Relaxed structures from a DFT study of an O vacancy near the interface of amorphous HfO2 on amorphous In3GaZn2O8

They can include metastable forms and reference structures, such as a clean host or a free molecule. Learned potentials proposed many of the starting structures, and made any amorphous part.

A reaction's end (Ga10HHf40In30O159Zn20, charge +1), relaxed in HSE06:
260
Lattice="11 0 0 0 11 0 0 0 26.6804" pbc="T T T"
O 5.107 3.194 0.11
O 4.351 5.844 0.343
In 1.679 9.235 0.328
H 3.37 0.188 0.56
Ga 0.854 4.073 0.712
O 3.493 8.34 0.681
O 10.487 5.378 0.894
In 9.669 1.867 1.027
O 0.391 7.781 1.145
Zn 4.991 1.568 1.232
O 7.004 5.404 1.442
O 7.489 9.722 1.435
Zn 6.895 7.547 1.506
O 8.863 7.389 1.587
In 9.67 9.399 1.845
O 0.547 2.651 1.93
O 1.961 5.067 1.904
Zn 5.733 4.041 1.971
In 4.822 9.748 1.971
O 0.74 10.224 1.954
In 3.702 6.615 2.118
Zn 7.254 0.383 2.444
In 8.847 5.295 2.358
Ga 0.746 6.418 2.38
O 9.29 0.405 2.528
In 1.703 1.012 2.519
O 6.425 2.236 2.487
O 3.479 2.132 2.569
O 9.131 3.243 2.799
O 5.354 7.785 2.768
O 3.05 10.426 3.17
Zn 3.062 3.9 3.278
O 4.667 5.066 3.312
O 2.113 7.314 3.267
O 10.52 5.909 3.646
O 5.803 10.726 3.711
In 1.549 9.155 3.848
O 10.296 9.097 3.948
Zn 4.279 0.894 3.952
Zn 7.662 2.504 3.965
In 10.946 3.556 4.036
O 7.944 5.665 4.277
O 0.619 1.383 4.359
In 9.925 0.136 4.593
In 5.778 6.559 4.611
In 9.237 7.382 4.706
O 1.853 4.036 4.756
O 7.276 8.1 4.86
O 8.013 0.717 4.964
In 6.629 9.906 5.433
O 3.451 1.338 5.581
O 7.054 3.111 5.708
O 9.79 3.734 5.706
O 3.852 6.884 5.72
Ga 8.069 4.676 5.89
O 1.856 9.119 5.889
In 1.523 1.227 6.324
In 2.599 5.262 6.256
O 6.3 5.514 6.33
O 4.742 9.688 6.45
O 10.707 0.042 6.557
O 9.875 7.936 6.577
Ga 3.405 8.403 6.657
Zn 5.486 3.583 6.884
Ga 4.236 0.395 6.978
In 7.616 1.45 6.967
Zn 0.299 9.16 7.036
O 7.499 10.378 7.25
O 5.564 1.557 7.425
O 3.813 4.225 7.515
O 8.763 5.338 7.501
O 1.002 5.542 7.493
In 10.546 4.007 7.719
O 2.693 0.308 7.941
O 0.836 2.307 7.968
Ga 9.122 7.074 7.973
O 9.077 2.306 8.093
Zn 6.426 6.031 8.15
O 2.951 8.071 8.448
In 10.284 0.572 8.604
O 6.345 4.048 8.801
O 7.519 7.589 8.754
O 0.486 9.751 8.911
Zn 1.415 6.696 9.022
In 7.032 9.694 9.129
O 10.39 7.027 9.307
Zn 2.089 2.005 9.431
Zn 5.431 1.338 9.454
In 2.596 9.877 9.542
In 4.329 4.441 9.556
O 4.986 10.409 9.591
O 7.297 1.231 9.754
In 8.02 3.352 9.776
O 10.022 4.248 9.817
O 5.316 6.374 9.766
O 9.05 10.049 9.766
O 3.981 2.452 9.915
O 2.677 5.644 10.238
Ga 10.497 8.794 10.306
O 10.436 1.222 10.54
O 2.296 0.493 10.782
Ga 9.783 5.916 10.806
In 3.774 7.317 10.759
O 1.297 7.961 10.763
In 6.982 7.055 11.016
O 1.639 3.004 11.202
O 7.99 5.277 11.172
O 6.589 9.06 11.152
In 8.547 0.598 11.282
O 9.145 7.671 11.341
O 3.524 9.155 11.541
In 10.612 3.054 11.63
Ga 5.128 10.139 11.56
O 8.514 2.718 11.791
Zn 0.745 0.384 11.888
In 3.556 1.942 11.961
O 4.027 4.069 12.12
In 2.038 4.827 12.109
O 10.801 9.683 12.102
O 5.415 0.896 12.224
O 10.869 5.253 12.18
O 5.248 6.793 12.461
In 1.31 8.31 12.82
Zn 8.085 4.248 12.923
O 8.032 10.675 13.015
In 9.098 8.792 13.107
O 10.804 1.519 13.176
Ga 4.97 5.138 13.23
O 2.285 6.493 13.422
O 2.607 1.009 13.579
O 5.178 9.863 13.649
O 6.402 4.157 13.76
O 10.649 7.544 13.929
Zn 5.808 8.035 13.925
O 1.216 3.912 13.95
O 7.666 7.683 14.026
Hf 6.357 0.411 14.192
Zn 3.367 10.369 14.343
O 9.251 4.643 14.414
Hf 0.059 5.633 14.394
Zn 9.787 0.748 14.722
Hf 1.188 2.045 14.694
O 2.228 8.774 14.697
O 4.339 5.317 14.986
O 5.225 1.945 15.06
O 8.074 0.425 15.377
Hf 3.114 6.959 15.371
O 0.486 10.961 15.39
Zn 8.309 6.719 15.517
O 4.874 7.985 15.644
O 10.44 2.444 15.693
Hf 5.849 3.906 15.725
O 1.516 5.848 15.944
O 2.476 2.418 16.226
O 5.845 10.773 16.157
O 7.512 2.806 16.344
O 10.029 5.976 16.273
O 3.108 10.756 16.292
Hf 9.264 3.902 16.415
O 7.001 5.435 16.362
Hf 1.371 9.742 16.64
Hf 4.347 1.246 16.811
O 7.642 7.941 17.029
Hf 5.809 8.935 17.157
Hf 7.793 0.925 17.294
O 4.723 3.401 17.317
O 2.514 7.834 17.305
O 10.808 8.304 17.378
O 0.114 4.112 17.629
O 9.479 10.679 17.647
Hf 0.635 6.436 17.695
Hf 1.984 3.328 17.909
O 8.618 4.633 18.226
O 5.954 1.281 18.299
O 9.228 2.054 18.272
Hf 7.077 6.018 18.322
Hf 9.035 8.806 18.312
O 5.301 7.37 18.377
O 4.497 9.883 18.501
O 7.225 10.029 18.488
O 1.293 10.663 18.459
O 3.365 1.921 18.655
O 2.195 5.169 18.755
O 0.89 2.114 19.121
Hf 10.483 0.544 19.213
O 5.981 4.819 19.337
Hf 3.6 8.119 19.293
Hf 5.243 3.002 19.401
Hf 10.027 3.655 19.428
O 10.67 5.857 19.526
O 8.353 7.175 19.468
O 1.467 7.684 19.712
Hf 2.513 0.643 20.022
O 10.003 9.475 19.997
Hf 5.921 10.7 19.994
O 6.794 2.433 20.528
O 4.526 1.044 20.671
O 9.826 1.909 20.712
Hf 1.523 5.765 20.65
O 3.616 6.645 20.724
O 2.745 9.667 20.679
O 8.721 4.472 20.767
O 5.144 9.015 20.837
O 0.669 0.159 20.968
O 0.497 3.975 21.011
O 4.284 3.699 21.133
Hf 9.302 6.331 21.115
Hf 0.726 9.053 21.152
O 7.351 10.655 21.357
O 2.327 1.891 21.669
O 0.107 6.959 21.887
Hf 0.346 2.128 22.012
Hf 7.478 3.455 22.003
O 8.039 7.619 22.055
Hf 4.381 5.463 22.237
O 6.402 5.156 22.391
O 2.262 5.582 22.549
Hf 3.968 9.007 22.465
Hf 4.167 2.162 22.563
Hf 8.27 9.532 22.603
O 2.008 8.505 22.76
O 10.281 9.398 22.788
O 4.322 10.952 22.977
O 8.836 5.388 23.09
O 4.954 7.321 23.204
O 6.193 2.268 23.306
O 8.879 2.618 23.315
O 0.561 0.72 23.649
O 4.087 3.997 23.676
Hf 7.211 6.621 23.721
O 0.403 3.281 23.755
Hf 1.38 6.859 23.819
O 7.313 8.686 24.207
O 8.623 10.896 24.251
O 3.158 1.712 24.433
Hf 9.715 4.232 24.521
Hf 7.588 1.731 24.722
O 3.808 9.138 24.702
Hf 10.573 10.254 24.664
O 10.943 5.915 24.909
Hf 4.179 0.048 24.956
O 5.756 5.788 25.018
O 2.877 6.317 25.003
Hf 1.162 1.988 25.154
O 0.663 8.514 25.23
O 6.101 0.254 25.279
O 8.014 3.555 25.49
O 8.399 6.325 25.465
Hf 4.522 7.424 25.625
Hf 3.937 4.372 25.663
Hf 7.455 9.852 26.039
O 0.125 0.516 26.156
O 10.592 3.099 26.172
O 2.171 3.555 26.182
O 9.408 9.154 26.211
Zn 7.013 4.992 26.278
Hf 10.051 7.104 26.363
O 2.688 0.12 26.532
O 6.119 8.345 26.494
O 8.147 0.964 26.586
